Relaxed point defects in BaHgSe2 (Pnma)

Each is one defect in a periodic cell, named by the atoms that it adds and removes. Nearby atoms may have rearranged, and its site needn't be the most stable one. Unless it was free, the lattice is the bulk crystal's, which may come from another functional.

One Se vacancy (Ba16Hg16Se31, charge +2), relaxed in r2SCAN:
63
Lattice="7.3725 -8.9386 0 7.3725 8.9386 0 0 0 15.6152" pbc="T T T"
Se 5.526 -5.586 0.255
Se 12.86 -1.201 0.257
Se 5.488 -1.032 0.258
Hg 3.339 3.354 0.32
Se 5.839 3.351 0.344
Hg 10.685 3.353 1.507
Hg 3.385 -1.182 1.641
Hg 10.759 -1.054 1.641
Ba 6.83 -7.913 2.223
Ba 6.829 -3.259 2.223
Ba 6.951 1.132 2.421
Ba 6.95 5.573 2.42
Se 9.123 -1.222 3.507
Se 1.749 -1.013 3.507
Se 9.148 3.353 3.497
Se 5.627 -5.586 4.256
Se 5.185 3.353 4.277
Se 5.438 -1.159 4.397
Se 12.811 -1.075 4.397
Ba 3.287 -3.404 5.525
Ba 10.659 1.17 5.526
Ba 10.743 -3.246 5.728
Ba 3.37 1.013 5.728
Hg 7.019 -5.584 6.343
Hg 7.068 -1.167 6.282
Hg 6.692 3.355 6.35
Hg 7.067 7.873 6.283
Se 9.251 -5.585 7.531
Se 9.013 3.353 7.512
Se 1.815 -1.216 7.621
Se 9.188 -1.018 7.621
Se 5.584 -3.398 8.015
Se 12.955 1.165 8.014
Se 5.573 1.14 8.086
Se 5.574 5.565 8.087
Hg 7.828 1.153 9.273
Hg 7.833 5.551 9.269
Hg 7.677 -7.805 9.403
Hg 7.68 -3.367 9.403
Ba 4.111 -1.134 10.086
Ba 11.485 -1.1 10.086
Ba 4.097 3.353 10.119
Ba 11.421 3.352 10.088
Se 9.318 -3.339 11.274
Se 1.944 1.106 11.272
Se 9.316 1.118 11.295
Se 9.316 5.587 11.297
Se 5.619 -3.341 12.169
Se 5.62 1.076 12.157
Se 12.991 1.107 12.17
Se 5.621 5.628 12.158
Ba 7.717 -5.587 13.258
Ba 7.774 -1.094 13.298
Ba 7.803 3.352 13.338
Ba 7.775 7.8 13.299
Hg 3.956 -3.364 14.014
Hg 11.329 1.129 14.017
Hg 11.424 -3.035 14.069
Hg 4.056 0.798 14.073
Se 9.247 -3.414 15.426
Se 9.267 1.069 15.436
Se 1.876 1.18 15.427
Se 9.268 5.634 15.435

One Se vacancy (Ba16Hg16Se31, charge -2), relaxed in r2SCAN:
63
Lattice="7.3725 -8.9386 0 7.3725 8.9386 0 0 0 15.6152" pbc="T T T"
Se 5.586 -5.543 0.133
Se 12.921 -1.175 0.187
Se 5.502 -1.043 0.221
Se 5.429 3.375 0.293
Hg 3.115 -1.107 1.243
Hg 10.741 -1.164 1.503
Ba 6.968 -7.871 2.144
Ba 6.898 -3.297 2.086
Hg 11.064 1.872 2.087
Hg 9.893 -5.551 2.164
Ba 6.997 1.176 2.242
Ba 7 5.581 2.241
Se 9.12 -1.271 3.436
Se 1.809 -1.025 3.44
Se 9.044 3.454 3.601
Se 5.24 3.364 4.24
Se 5.678 -5.527 4.276
Se 5.486 -1.11 4.322
Se 12.872 -1.09 4.359
Ba 3.322 -3.363 5.43
Ba 10.709 1.181 5.421
Ba 10.759 -3.236 5.59
Ba 3.375 1.032 5.577
Hg 7.23 3.424 5.827
Hg 7.132 -1.083 6.187
Hg 7.146 7.789 6.218
Hg 7.173 -5.425 6.259
Se 9.359 -5.569 7.468
Se 9.243 -1.007 7.539
Se 1.896 -1.186 7.55
Se 9.098 3.374 7.575
Se 5.538 -3.361 8.028
Se 12.899 1.191 8.015
Se 5.495 1.071 8.075
Se 5.512 5.677 8.083
Hg 7.694 1.222 9.294
Hg 7.705 5.512 9.311
Hg 7.596 -7.783 9.405
Hg 7.597 -3.297 9.439
Ba 4.081 -1.112 10.146
Ba 11.46 -1.056 10.134
Ba 4.13 3.379 10.078
Ba 11.42 3.372 10.114
Se 9.32 -3.313 11.208
Se 1.927 1.144 11.198
Se 9.265 1.161 11.241
Se 9.277 5.589 11.255
Se 5.57 -3.368 12.157
Se 5.542 1.167 12.161
Se 12.958 1.179 12.175
Se 5.54 5.594 12.168
Ba 7.806 -5.553 13.341
Ba 7.725 -1.097 13.265
Ba 7.756 7.834 13.257
Ba 7.695 3.387 13.392
Hg 11.453 1.358 14.22
Hg 4.178 -3.593 14.302
Hg 11.54 -3.575 14.312
Hg 4.227 1.401 14.346
Se 9.199 -3.273 15.318
Se 1.847 1.07 15.314
Se 9.145 1.073 15.273
Se 9.219 5.698 15.324

One Se vacancy (Ba16Hg16Se31, charge +1, atomic moments summing to 0.6 μB), loosely relaxed in r2SCAN:
63
Lattice="7.3725 -8.9386 0 7.3725 8.9386 0 0 0 15.6152" pbc="T T T"
Se 5.488 -5.586 0.238
Se 12.885 -1.151 0.228
Se 5.512 -1.08 0.227
Se 5.435 3.352 0.275
Hg 3.356 -1.12 1.54
Hg 10.73 -1.111 1.54
Hg 2.993 3.352 1.538
Hg 10.637 3.353 1.477
Ba 6.937 -7.874 2.186
Ba 6.936 -3.296 2.185
Ba 6.944 1.137 2.304
Ba 6.945 5.568 2.303
Se 9.142 -1.166 3.466
Se 1.769 -1.065 3.467
Se 9.111 3.352 3.479
Se 5.623 -5.585 4.24
Se 5.209 3.353 4.225
Se 5.48 -1.149 4.36
Se 12.853 -1.086 4.359
Ba 3.312 -3.402 5.471
Ba 10.685 1.168 5.472
Ba 10.745 -3.248 5.661
Ba 3.373 1.015 5.662
Hg 7.126 -1.161 6.229
Hg 7.126 7.866 6.228
Hg 7.054 -5.585 6.3
Hg 6.712 3.354 6.31
Se 9.281 -5.586 7.488
Se 9.033 3.353 7.48
Se 1.854 -1.227 7.591
Se 9.227 -1.008 7.591
Se 5.576 -3.389 8.009
Se 12.948 1.153 8.009
Se 5.573 1.144 8.068
Se 5.574 5.56 8.068
Hg 7.835 1.172 9.255
Hg 7.84 5.53 9.25
Hg 7.647 -7.797 9.42
Hg 7.648 -3.378 9.419
Ba 4.108 -1.125 10.12
Ba 11.481 -1.109 10.12
Ba 4.094 3.352 10.122
Ba 11.441 3.353 10.085
Se 9.311 -3.346 11.257
Se 1.938 1.112 11.258
Se 9.32 1.135 11.279
Se 9.319 5.569 11.28
Se 5.639 -3.365 12.16
Se 5.602 1.123 12.175
Se 13.013 1.132 12.159
Se 5.602 5.582 12.175
Ba 7.788 -5.586 13.333
Ba 7.784 -1.098 13.308
Ba 7.752 3.353 13.339
Ba 7.784 7.802 13.309
Hg 4.007 -3.369 14.043
Hg 11.382 1.133 14.044
Hg 11.491 -3.472 14.202
Hg 4.122 1.237 14.204
Se 9.236 -3.358 15.408
Se 1.864 1.122 15.408
Se 9.26 1.113 15.401
Se 9.259 5.59 15.401

One Se vacancy (Ba16Hg16Se31, charge -1, atomic moments summing to 0.6 μB), relaxed in r2SCAN:
63
Lattice="7.3725 -8.9386 0 7.3725 8.9386 0 0 0 15.6152" pbc="T T T"
Se 5.537 -5.543 0.18
Se 5.495 -1.074 0.22
Se 12.918 -1.132 0.2
Se 5.416 3.379 0.31
Hg 3.128 -1.103 1.267
Hg 10.779 -1.048 1.535
Hg 10.984 2.401 1.883
Ba 6.935 -3.281 2.122
Ba 6.978 -7.864 2.155
Hg 9.946 -5.553 2.17
Ba 6.946 1.154 2.239
Ba 7.003 5.578 2.236
Se 9.141 -1.176 3.424
Se 1.803 -1.041 3.449
Se 9.079 3.355 3.531
Se 5.661 -5.561 4.261
Se 5.494 -1.131 4.334
Se 12.862 -1.093 4.345
Se 5.314 3.366 4.281
Ba 3.318 -3.379 5.421
Ba 10.7 1.166 5.418
Ba 10.738 -3.244 5.58
Ba 3.374 1.023 5.577
Hg 7.08 3.37 6.07
Hg 7.141 -1.099 6.199
Hg 7.145 7.814 6.201
Hg 7.113 -5.511 6.301
Se 9.349 -5.581 7.454
Se 1.888 -1.199 7.546
Se 9.255 -1.017 7.543
Se 9.139 3.363 7.535
Se 5.547 -3.374 8.017
Se 12.926 1.186 7.995
Se 5.53 1.093 8.065
Se 5.533 5.636 8.064
Hg 7.703 1.173 9.332
Hg 7.712 5.557 9.326
Hg 7.632 -7.792 9.382
Hg 7.61 -3.333 9.427
Ba 4.095 -1.114 10.134
Ba 11.471 -1.085 10.108
Ba 4.122 3.372 10.092
Ba 11.431 3.366 10.102
Se 9.315 -3.325 11.214
Se 1.931 1.135 11.205
Se 9.291 1.144 11.256
Se 9.296 5.586 11.255
Se 5.589 -3.39 12.168
Se 5.548 1.156 12.172
Se 12.995 1.159 12.152
Se 5.538 5.599 12.186
Ba 7.728 -1.111 13.286
Ba 7.781 7.821 13.266
Ba 7.82 -5.565 13.356
Ba 7.683 3.388 13.392
Hg 11.366 1.199 14.052
Hg 4.12 -3.532 14.237
Hg 11.509 -3.565 14.308
Hg 4.217 1.404 14.346
Se 9.186 -3.284 15.342
Se 1.845 1.065 15.328
Se 9.18 1.088 15.305
Se 9.216 5.676 15.351

One Ba vacancy (Ba15Hg16Se32, charge -2), relaxed in r2SCAN:
63
Lattice="7.3725 -8.9386 0 7.3725 8.9386 0 0 0 15.6152" pbc="T T T"
Se 5.379 -1.179 0.117
Se 5.377 3.414 0.114
Se 5.539 -5.539 0.24
Se 12.913 -1.166 0.24
Hg 10.709 -1.097 1.513
Hg 10.7 3.323 1.504
Hg 3.396 -1.107 1.63
Hg 3.405 3.341 1.638
Ba 6.949 -7.822 2.26
Ba 6.976 -3.214 2.257
Ba 6.979 5.445 2.256
Se 9.098 -5.582 3.462
Se 1.725 -1.124 3.463
Se 9.162 -1.138 3.472
Se 9.164 3.373 3.474
Se 5.457 -5.596 4.361
Se 5.39 -1.211 4.39
Se 12.828 -1.112 4.36
Se 5.389 3.447 4.391
Ba 10.598 1.116 5.429
Ba 3.274 -3.387 5.541
Ba 10.642 -3.318 5.541
Ba 3.371 1.117 5.48
Hg 7.114 -1.172 6.148
Hg 7.116 3.408 6.145
Hg 7.089 -5.628 6.235
Hg 7.091 7.858 6.232
Se 9.215 -5.609 7.583
Se 1.842 -1.096 7.581
Se 9.171 -1.067 7.582
Se 9.171 3.301 7.582
Se 12.92 1.115 8.039
Se 5.526 -3.399 8.079
Se 5.494 1.113 8.074
Se 5.524 5.628 8.08
Hg 7.713 -7.825 9.343
Hg 7.711 1.116 9.279
Hg 7.663 -3.379 9.394
Hg 7.659 5.609 9.396
Ba 4.105 -1.127 10.106
Ba 11.479 -1.103 10.107
Ba 11.48 3.334 10.107
Ba 4.106 3.357 10.105
Se 9.282 1.116 11.242
Se 9.32 -3.333 11.251
Se 1.954 1.116 11.256
Se 9.318 5.563 11.251
Se 13.049 1.115 12.128
Se 5.611 -3.371 12.15
Se 5.602 1.117 12.179
Se 5.61 5.602 12.153
Ba 7.801 -5.569 13.346
Ba 7.782 -1.095 13.345
Ba 7.784 3.327 13.346
Ba 7.803 7.8 13.346
Hg 11.351 1.113 13.947
Hg 4.025 1.117 14.141
Hg 11.504 -3.412 14.226
Hg 4.142 -3.296 14.232
Se 9.186 -3.297 15.338
Se 9.19 5.529 15.339
Se 1.808 1.114 15.371
Se 9.333 1.117 15.394

One Ba vacancy (Ba15Hg16Se32, charge -1, atomic moments summing to 0.6 μB), relaxed in r2SCAN:
63
Lattice="7.3725 -8.9386 0 7.3725 8.9386 0 0 0 15.6152" pbc="T T T"
Se 5.385 -1.163 0.139
Se 5.378 3.401 0.146
Se 5.514 -5.524 0.276
Se 12.893 -1.179 0.267
Hg 10.566 -1.08 1.39
Hg 10.537 3.302 1.363
Hg 3.358 -1.096 1.6
Hg 3.345 3.334 1.6
Ba 6.959 -7.828 2.246
Ba 7.018 -3.206 2.257
Ba 7.021 5.459 2.252
Se 9.116 -5.583 3.508
Se 1.748 -1.122 3.497
Se 9.233 -1.138 3.537
Se 9.253 3.37 3.547
Se 5.464 -5.562 4.294
Se 5.458 -1.157 4.339
Se 12.847 -1.143 4.309
Se 5.47 3.385 4.319
Ba 10.701 -3.364 5.539
Ba 3.384 1.113 5.488
Ba 10.678 1.102 5.493
Ba 3.326 -3.326 5.553
Hg 7.102 -1.152 6.184
Hg 7.093 3.386 6.188
Hg 6.989 -5.591 6.289
Hg 7.019 7.826 6.279
Se 9.183 -5.618 7.559
Se 1.82 -1.083 7.572
Se 9.191 -1.093 7.577
Se 9.19 3.32 7.571
Se 12.926 1.118 8.03
Se 5.537 -3.404 8.073
Se 5.516 1.117 8.063
Se 5.537 5.63 8.07
Hg 7.749 -7.821 9.307
Hg 7.736 1.116 9.274
Hg 7.673 -3.371 9.397
Hg 7.669 5.597 9.399
Ba 4.074 -1.122 10.102
Ba 11.459 -1.104 10.112
Ba 11.458 3.335 10.115
Ba 4.071 3.353 10.099
Se 9.311 -3.335 11.267
Se 1.935 1.117 11.269
Se 9.276 1.116 11.26
Se 9.309 5.564 11.268
Se 5.594 -3.369 12.137
Se 13.04 1.115 12.129
Se 5.593 5.598 12.138
Se 5.584 1.117 12.159
Ba 7.745 -1.102 13.316
Ba 7.745 3.332 13.319
Ba 7.771 -5.566 13.355
Ba 7.773 7.797 13.353
Hg 11.362 1.112 13.959
Hg 4.023 1.117 14.125
Hg 11.576 -3.419 14.277
Hg 4.215 -3.29 14.285
Se 9.208 -3.262 15.342
Se 9.211 5.49 15.341
Se 1.819 1.114 15.382
Se 9.33 1.111 15.406

One Hg vacancy (Ba16Hg15Se32, charge -2), relaxed in r2SCAN:
63
Lattice="7.3725 -8.9386 0 7.3725 8.9386 0 0 0 15.6152" pbc="T T T"
Se 5.506 -5.583 0.219
Se 5.511 -1.141 0.256
Se 12.886 -1.09 0.256
Se 5.577 3.355 0.254
Hg 10.589 -1.204 1.395
Hg 3.207 -1.028 1.388
Hg 10.708 3.352 1.513
Ba 7.054 -7.779 2.293
Ba 7.052 -3.391 2.293
Ba 6.91 1.122 2.266
Ba 6.912 5.584 2.266
Se 9.119 -1.094 3.449
Se 9.103 3.352 3.43
Se 9.211 -5.585 3.493
Se 1.747 -1.14 3.451
Se 5.364 -5.585 4.334
Se 5.427 -1.12 4.353
Se 12.799 -1.111 4.352
Se 5.451 3.352 4.375
Ba 10.642 -3.365 5.488
Ba 3.276 -3.339 5.517
Ba 3.269 1.132 5.489
Ba 10.648 1.106 5.517
Hg 7.474 -5.585 5.702
Hg 7.089 3.353 6.243
Hg 7.022 -1.144 6.277
Hg 7.022 7.852 6.277
Se 9.14 -5.585 7.632
Se 1.821 -1.107 7.564
Se 9.195 -1.125 7.563
Se 9.214 3.355 7.58
Se 5.473 -3.269 8.063
Se 12.846 1.036 8.061
Se 5.532 1.13 8.061
Se 5.532 5.575 8.06
Hg 7.659 -7.72 9.303
Hg 7.661 -3.451 9.301
Hg 7.666 1.103 9.389
Hg 7.669 5.602 9.385
Ba 11.451 -1.152 10.135
Ba 4.079 -1.081 10.137
Ba 4.086 3.352 10.13
Ba 11.487 3.353 10.058
Se 9.257 -3.375 11.234
Se 1.884 1.142 11.234
Se 9.318 1.119 11.254
Se 9.317 5.586 11.254
Se 5.63 -3.362 12.156
Se 5.544 1.145 12.209
Se 13.003 1.129 12.157
Se 5.544 5.561 12.211
Ba 7.75 -1.095 13.309
Ba 7.751 7.801 13.308
Ba 7.819 -5.586 13.376
Ba 7.737 3.353 13.353
Hg 4.075 -3.315 14.115
Hg 11.444 1.082 14.111
Hg 11.571 -3.661 14.391
Hg 4.206 1.429 14.397
Se 9.204 -3.255 15.33
Se 1.834 1.02 15.329
Se 9.255 1.108 15.378
Se 9.255 5.598 15.377

One Hg vacancy (Ba16Hg15Se32, charge -1, atomic moments summing to 0.6 μB), loosely relaxed in r2SCAN:
63
Lattice="7.3725 -8.9386 0 7.3725 8.9386 0 0 0 15.6152" pbc="T T T"
Se 5.48 -5.584 0.225
Se 5.513 -1.106 0.226
Se 12.886 -1.125 0.226
Se 5.573 3.354 0.25
Hg 10.613 -1.214 1.4
Hg 3.236 -1.019 1.396
Hg 10.576 3.353 1.401
Ba 6.998 -7.848 2.212
Ba 6.997 -3.322 2.213
Ba 6.936 1.135 2.258
Ba 6.937 5.572 2.258
Se 1.763 -1.129 3.444
Se 9.134 -1.102 3.443
Se 9.143 3.353 3.492
Se 8.978 -5.585 3.655
Se 5.457 -5.586 4.283
Se 5.363 3.353 4.261
Se 5.437 -1.11 4.352
Se 12.809 -1.121 4.351
Ba 3.277 -3.338 5.512
Ba 10.64 -3.333 5.529
Ba 3.268 1.102 5.529
Ba 10.649 1.106 5.512
Hg 7.218 -5.586 6.059
Hg 7.075 -1.132 6.228
Hg 7.074 7.838 6.229
Hg 6.884 3.353 6.286
Se 9.125 3.355 7.515
Se 9.171 -5.585 7.641
Se 1.83 -1.131 7.571
Se 9.203 -1.101 7.572
Se 5.533 -3.325 8.028
Se 12.905 1.09 8.028
Se 5.542 1.158 8.046
Se 5.543 5.546 8.045
Hg 7.668 -7.777 9.364
Hg 7.669 -3.396 9.363
Hg 7.696 1.136 9.362
Hg 7.7 5.569 9.356
Ba 4.111 -1.095 10.124
Ba 11.483 -1.139 10.122
Ba 11.465 3.353 10.059
Ba 4.105 3.353 10.165
Se 9.329 1.117 11.246
Se 9.329 5.589 11.247
Se 9.296 -3.35 11.254
Se 1.924 1.117 11.253
Se 5.653 -3.364 12.141
Se 13.025 1.131 12.141
Se 5.562 1.135 12.204
Se 5.562 5.571 12.204
Ba 7.778 -1.094 13.309
Ba 7.743 3.353 13.34
Ba 7.778 7.799 13.309
Ba 7.829 -5.586 13.388
Hg 4.102 -3.328 14.102
Hg 11.473 1.094 14.101
Hg 11.582 -3.664 14.377
Hg 4.215 1.431 14.382
Se 9.222 -3.263 15.351
Se 1.851 1.028 15.351
Se 9.285 1.134 15.381
Se 9.285 5.572 15.382

One Hg vacancy (Ba16Hg15Se32, charge -3, atomic moments summing to 0.6 μB), loosely relaxed in r2SCAN:
63
Lattice="7.3725 -8.9386 0 7.3725 8.9386 0 0 0 15.6152" pbc="T T T"
Se 5.496 -5.589 0.222
Se 5.526 -1.185 0.278
Se 12.901 -1.047 0.278
Se 5.652 3.363 0.273
Hg 10.489 -1.273 1.284
Hg 3.113 -0.954 1.276
Hg 10.563 3.357 1.411
Ba 7.045 -7.764 2.309
Ba 7.048 -3.409 2.307
Ba 6.939 1.107 2.292
Ba 6.943 5.603 2.296
Se 9.202 -5.586 3.503
Se 1.766 -1.132 3.457
Se 9.131 -1.1 3.461
Se 9.081 3.352 3.483
Se 5.342 -5.586 4.325
Se 5.412 -1.119 4.362
Se 12.784 -1.113 4.363
Se 5.432 3.353 4.382
Ba 10.625 -3.374 5.475
Ba 3.261 -3.348 5.523
Ba 3.253 1.139 5.476
Ba 10.632 1.115 5.525
Hg 7.422 -5.584 5.737
Hg 7.071 -1.119 6.233
Hg 7.13 3.35 6.207
Hg 7.066 7.826 6.236
Se 9.138 -5.584 7.616
Se 1.836 -1.099 7.56
Se 9.211 -1.135 7.562
Se 9.226 3.355 7.598
Se 5.521 1.123 8.035
Se 5.523 5.582 8.043
Se 5.48 -3.282 8.061
Se 12.854 1.049 8.062
Hg 7.669 -7.738 9.299
Hg 7.668 -3.431 9.299
Hg 7.582 1.125 9.488
Hg 7.593 5.577 9.476
Ba 4.106 -1.093 10.129
Ba 11.474 -1.138 10.131
Ba 4.115 3.351 10.119
Ba 11.502 3.353 10.063
Se 9.287 -3.368 11.217
Se 1.915 1.133 11.216
Se 9.348 1.129 11.257
Se 9.344 5.578 11.257
Se 5.623 -3.365 12.149
Se 12.992 1.132 12.148
Se 5.565 1.149 12.176
Se 5.556 5.556 12.19
Ba 7.745 -1.089 13.282
Ba 7.752 3.353 13.336
Ba 7.743 7.798 13.282
Ba 7.823 -5.589 13.35
Hg 4.205 -3.302 14.242
Hg 11.579 1.066 14.245
Hg 11.585 -3.716 14.432
Hg 4.208 1.483 14.426
Se 9.13 -3.259 15.296
Se 1.742 1.018 15.302
Se 9.259 1.1 15.368
Se 9.259 5.612 15.366

One interstitial Se atom (Ba16Hg16Se33, charge -2), relaxed in r2SCAN:
65
Lattice="7.3725 -8.9386 0 7.3725 8.9386 0 0 0 15.6152" pbc="T T T"
Se 12.963 -0.979 0.14
Se 5.636 3.244 0.118
Se 5.556 -5.536 0.247
Se 5.556 -1.16 0.249
Hg 10.526 -0.936 1.431
Hg 3.044 3.182 1.374
Hg 3.434 -1.244 1.613
Hg 10.803 3.47 1.605
Ba 6.747 5.583 2.249
Ba 6.901 -7.854 2.321
Ba 6.915 1.163 2.29
Ba 7.422 -3.367 2.384
Se 10.866 -3.404 2.403
Se 1.713 -1.192 3.412
Se 9.085 3.43 3.408
Se 9.053 -0.743 3.684
Se 9.015 -5.983 3.767
Se 5.374 -5.529 4.343
Se 5.402 -1.169 4.331
Se 12.808 -1.066 4.444
Se 5.449 3.282 4.443
Ba 3.243 -3.348 5.509
Ba 10.641 -3.374 5.567
Ba 3.314 1.027 5.611
Ba 10.68 1.196 5.598
Hg 7.171 -5.682 6.078
Hg 7.144 -1.065 6.113
Hg 7.123 3.24 6.261
Hg 7.106 7.916 6.268
Se 1.837 -1.166 7.629
Se 9.16 -1.074 7.623
Se 9.219 3.398 7.626
Se 9.147 -5.643 7.658
Se 5.455 -3.333 8.043
Se 5.55 1.122 8.104
Se 12.925 1.097 8.102
Se 5.544 5.579 8.071
Hg 7.648 -3.363 9.263
Hg 7.697 -7.761 9.411
Hg 7.697 1.053 9.403
Hg 7.687 5.587 9.383
Ba 4.092 -1.121 10.098
Ba 11.504 -1.137 10.114
Ba 4.124 3.364 10.119
Ba 11.476 3.365 10.082
Se 9.293 -3.351 11.148
Se 9.377 1.121 11.243
Se 1.988 1.111 11.271
Se 9.308 5.592 11.278
Se 5.636 -3.348 12.112
Se 5.631 1.115 12.099
Se 13.007 1.128 12.107
Se 5.619 5.587 12.233
Ba 7.797 -5.608 13.186
Ba 7.802 -1.077 13.165
Ba 7.833 3.334 13.342
Ba 7.805 7.838 13.355
Hg 4.057 -3.347 14.05
Hg 11.413 -3.381 14.233
Hg 11.632 1.147 14.237
Hg 4.342 1.114 14.294
Se 8.996 -3.328 15.051
Se 9.323 1 15.371
Se 1.982 1.258 15.392
Se 9.285 5.6 15.365

One interstitial Se atom (Ba16Hg16Se33, charge -1, atomic moments summing to 0.7 μB), loosely relaxed in r2SCAN:
65
Lattice="7.3725 -8.9386 0 7.3725 8.9386 0 0 0 15.6152" pbc="T T T"
Se 5.529 3.242 0.129
Se 12.863 -1.015 0.163
Se 5.549 -5.552 0.255
Se 5.541 -1.151 0.257
Hg 3.098 3.135 1.322
Hg 10.586 -0.862 1.456
Hg 3.418 -1.249 1.612
Hg 10.795 3.473 1.602
Ba 6.926 -7.867 2.296
Ba 6.918 1.177 2.281
Ba 6.727 5.572 2.283
Ba 7.366 -3.352 2.352
Se 10.819 -3.43 2.502
Se 1.712 -1.203 3.416
Se 9.093 3.445 3.411
Se 9.101 -0.776 3.589
Se 9.089 -5.902 3.652
Se 5.45 -5.531 4.329
Se 5.461 -1.179 4.321
Se 12.815 -1.054 4.44
Se 5.456 3.272 4.453
Ba 3.256 -3.352 5.493
Ba 10.677 -3.365 5.635
Ba 3.325 1.017 5.585
Ba 10.69 1.209 5.577
Hg 7.128 -5.642 6.17
Hg 7.109 -1.085 6.188
Hg 7.13 3.227 6.273
Hg 7.106 7.916 6.276
Se 9.175 -5.666 7.631
Se 1.851 -1.178 7.618
Se 9.184 -1.051 7.606
Se 9.238 3.409 7.62
Se 5.504 -3.346 8.02
Se 5.568 1.108 8.093
Se 12.943 1.113 8.092
Se 5.556 5.581 8.077
Hg 7.67 -3.357 9.286
Hg 7.708 -7.784 9.417
Hg 7.711 1.069 9.407
Hg 7.721 5.582 9.357
Ba 4.106 -1.134 10.097
Ba 11.517 -1.135 10.116
Ba 4.137 3.364 10.121
Ba 11.492 3.373 10.091
Se 9.302 -3.35 11.171
Se 1.988 1.104 11.286
Se 9.377 1.13 11.26
Se 9.309 5.59 11.288
Se 5.624 -3.348 12.144
Se 5.629 1.1 12.102
Se 13.006 1.136 12.131
Se 5.632 5.59 12.225
Ba 7.787 -5.588 13.219
Ba 7.793 -1.091 13.201
Ba 7.801 3.338 13.337
Ba 7.788 7.832 13.347
Hg 3.996 -3.351 14.027
Hg 11.361 -3.366 14.129
Hg 11.565 1.207 14.203
Hg 4.307 1.029 14.269
Se 9.024 -3.329 15.098
Se 9.281 1.048 15.362
Se 1.951 1.223 15.376
Se 9.249 5.602 15.378

One interstitial Se atom (Ba16Hg16Se33, charge -3, atomic moments summing to 0.6 μB), relaxed in r2SCAN:
65
Lattice="7.3725 -8.9386 0 7.3725 8.9386 0 0 0 15.6152" pbc="T T T"
Se 13.06 -1.072 0.044
Se 5.649 3.231 0.109
Se 5.559 -5.534 0.249
Se 5.53 -1.191 0.259
Hg 3.017 3.298 1.366
Hg 3.385 -1.245 1.593
Hg 10.78 3.314 1.574
Hg 10.87 -0.411 1.951
Ba 6.695 5.556 2.219
Ba 6.836 -7.871 2.297
Ba 7.427 -3.357 2.333
Ba 6.914 1.118 2.276
Se 10.846 -3.274 2.357
Se 1.649 -1.207 3.387
Se 9.052 3.394 3.384
Se 8.96 -5.965 3.727
Se 8.887 -0.83 3.865
Se 5.307 -1.196 4.333
Se 5.335 -5.527 4.354
Se 5.421 3.256 4.418
Se 12.825 -1.096 4.475
Ba 3.174 -3.366 5.48
Ba 10.612 -3.393 5.503
Ba 10.658 1.159 5.547
Ba 3.259 1.033 5.556
Hg 7.08 -5.637 6.139
Hg 7.048 -1.084 6.148
Hg 7.09 3.177 6.248
Hg 7.107 7.903 6.319
Se 9.132 -5.634 7.639
Se 9.205 3.353 7.61
Se 1.87 -1.152 7.65
Se 9.11 -1.113 7.669
Se 5.495 -3.357 8.034
Se 5.568 1.128 8.075
Se 12.939 1.087 8.085
Se 5.531 5.572 8.052
Hg 7.744 -3.351 9.218
Hg 7.765 1.036 9.34
Hg 7.699 5.564 9.336
Hg 7.748 -7.753 9.365
Ba 4.152 -1.127 10.081
Ba 11.528 -1.144 10.134
Ba 11.528 3.348 10.089
Ba 4.161 3.379 10.135
Se 9.317 -3.363 11.18
Se 2.023 1.124 11.248
Se 9.396 1.127 11.236
Se 9.343 5.58 11.22
Se 5.65 -3.356 12.118
Se 5.645 1.104 12.08
Se 13.006 1.104 12.139
Se 5.62 5.606 12.238
Ba 7.807 -5.618 13.206
Ba 7.818 -1.071 13.195
Ba 7.837 3.354 13.317
Ba 7.878 7.841 13.31
Hg 4.086 -3.39 14.075
Hg 11.457 -3.241 14.312
Hg 11.573 0.939 14.252
Hg 4.378 1.171 14.29
Se 9.004 -3.339 15.03
Se 9.234 1.109 15.303
Se 9.284 5.609 15.345
Se 2.016 1.27 15.405

One interstitial Ba atom (Ba17Hg16Se32, charge +2), relaxed in r2SCAN:
65
Lattice="7.3725 -8.9386 0 7.3725 8.9386 0 0 0 15.6152" pbc="T T T"
Se 5.488 -5.518 0.123
Se 12.852 -1.258 0.117
Se 5.474 -1.126 0.205
Se 5.462 3.29 0.205
Hg 3.188 -1.104 1.345
Hg 3.133 3.242 1.295
Hg 10.755 -1.14 1.498
Hg 10.802 3.326 1.545
Ba 7.014 -7.863 1.767
Ba 7.007 -3.427 2.227
Ba 6.996 1.083 2.176
Ba 6.987 5.585 2.217
Se 9.128 -5.741 3.42
Se 9.13 -1.15 3.381
Se 1.746 -1.049 3.412
Se 9.127 3.32 3.374
Se 5.521 -1.215 4.251
Se 5.531 3.371 4.251
Se 5.471 -5.562 4.399
Se 12.849 -1.208 4.391
Ba 10.594 -3.43 5.387
Ba 3.212 -3.347 5.397
Ba 7.514 -7.853 5.484
Ba 3.706 1.081 5.453
Ba 10.571 1.083 5.481
Hg 7.146 -1.104 6.127
Hg 7.135 3.252 6.148
Hg 6.798 -4.807 6.513
Hg 6.797 6.975 6.505
Se 9.108 -5.701 7.401
Se 1.734 -1.073 7.399
Se 9.208 -1.214 7.529
Se 9.211 3.374 7.534
Se 5.571 1.089 8.03
Se 12.816 1.083 8.001
Se 5.468 -3.197 8.101
Se 5.47 5.364 8.097
Hg 7.657 -7.856 9.236
Hg 7.634 -3.103 9.43
Hg 7.649 1.081 9.418
Hg 7.63 5.277 9.434
Ba 3.955 -1.087 10.107
Ba 11.474 -1.143 10.093
Ba 3.958 3.252 10.109
Ba 11.473 3.305 10.091
Se 9.299 -3.335 11.242
Se 1.811 1.082 11.21
Se 9.345 1.079 11.22
Se 9.3 5.499 11.242
Se 5.616 1.078 12.026
Se 5.581 -3.351 12.094
Se 12.989 1.086 12.14
Se 5.585 5.508 12.086
Ba 7.757 -5.592 13.246
Ba 7.749 7.755 13.246
Ba 7.742 -1.138 13.298
Ba 7.739 3.293 13.307
Hg 11.289 1.088 13.941
Hg 3.969 -3.377 13.991
Hg 11.387 -3.413 14.024
Hg 4.402 1.071 14.255
Se 1.941 1.084 15.185
Se 9.242 -3.452 15.355
Se 9.231 1.062 15.351
Se 9.231 5.613 15.354
